Relaxed structures: W(110) on Mo2N(100) (anti-anatase structure)

The metal film is strained to fit the substrate, and the learned potential PET-MAD placed it. DFT then relaxed the substrate's upper half and the film's two nearest planes, with the rest of the film rigid.

The substrate's slab alone (32 Mo and 16 N atoms), relaxed in r2SCAN+rVV10:
48
Lattice="0 7.9034 0 -8.4955 0 0 0 0 26.496" pbc="T T F"
N -6.372 2.104 5.5
N -2.124 2.104 5.5
N -4.247 7.781 5.5
N 0.001 7.781 5.5
Mo -6.37 0.014 5.732
Mo -2.123 0.014 5.732
Mo -4.248 1.969 5.732
Mo 0 1.969 5.732
Mo -6.371 4.14 5.71
Mo -2.123 4.14 5.71
Mo -8.494 5.746 5.711
Mo -4.247 5.746 5.711
Mo -4.248 0.11 7.729
Mo 0 0.11 7.729
Mo -6.372 1.865 7.729
Mo -2.124 1.865 7.729
Mo -4.248 3.841 7.729
Mo 0 3.841 7.729
N -6.372 3.952 7.729
N -2.124 3.952 7.729
N -4.248 5.928 7.729
N 0 5.928 7.729
Mo -6.372 6.038 7.729
Mo -2.124 6.038 7.729
N -4.266 0.023 9.886
N -0.019 0.023 9.886
N -6.353 1.949 9.882
N -2.105 1.949 9.882
Mo -8.485 2.174 9.856
Mo -4.238 2.174 9.856
Mo -6.373 4.042 9.921
Mo -2.126 4.042 9.921
Mo -8.493 5.835 9.919
Mo -4.245 5.835 9.919
Mo -6.381 7.701 9.852
Mo -2.134 7.701 9.852
Mo -8.494 0.207 11.887
Mo -4.246 0.207 11.887
Mo -6.374 1.786 11.881
Mo -2.126 1.786 11.881
Mo -8.492 3.965 11.901
Mo -4.244 3.965 11.901
Mo -6.375 5.924 11.9
Mo -2.127 5.924 11.901
N -6.368 3.823 12.133
N -2.12 3.823 12.133
N -4.251 6.069 12.127
N -0.004 6.069 12.127

The strained film alone (36 W atoms), relaxed in r2SCAN+rVV10:
36
Lattice="0 7.9034 0 -8.4955 0 0 0 0 26.496" pbc="T T F"
W -6.134 1.491 14.416
W -3.302 1.491 14.416
W -0.471 1.491 14.416
W -7.078 4.126 14.416
W -4.246 4.126 14.416
W -1.414 4.126 14.416
W -8.022 6.76 14.416
W -5.19 6.76 14.416
W -2.358 6.76 14.416
W -7.078 0.174 16.52
W -4.247 0.174 16.52
W -1.415 0.174 16.52
W -8.022 2.808 16.52
W -5.191 2.808 16.52
W -2.359 2.808 16.52
W -6.135 5.443 16.52
W -3.303 5.443 16.52
W -0.471 5.443 16.52
W -6.136 1.489 18.716
W -3.304 1.489 18.716
W -0.472 1.489 18.716
W -7.08 4.124 18.716
W -4.248 4.124 18.716
W -1.416 4.124 18.716
W -8.024 6.758 18.716
W -5.192 6.758 18.716
W -2.36 6.758 18.716
W -7.08 0.172 20.951
W -4.248 0.172 20.951
W -1.416 0.172 20.951
W -8.024 2.807 20.951
W -5.192 2.807 20.951
W -2.36 2.807 20.951
W -6.136 5.441 20.951
W -3.304 5.441 20.951
W -0.472 5.441 20.951
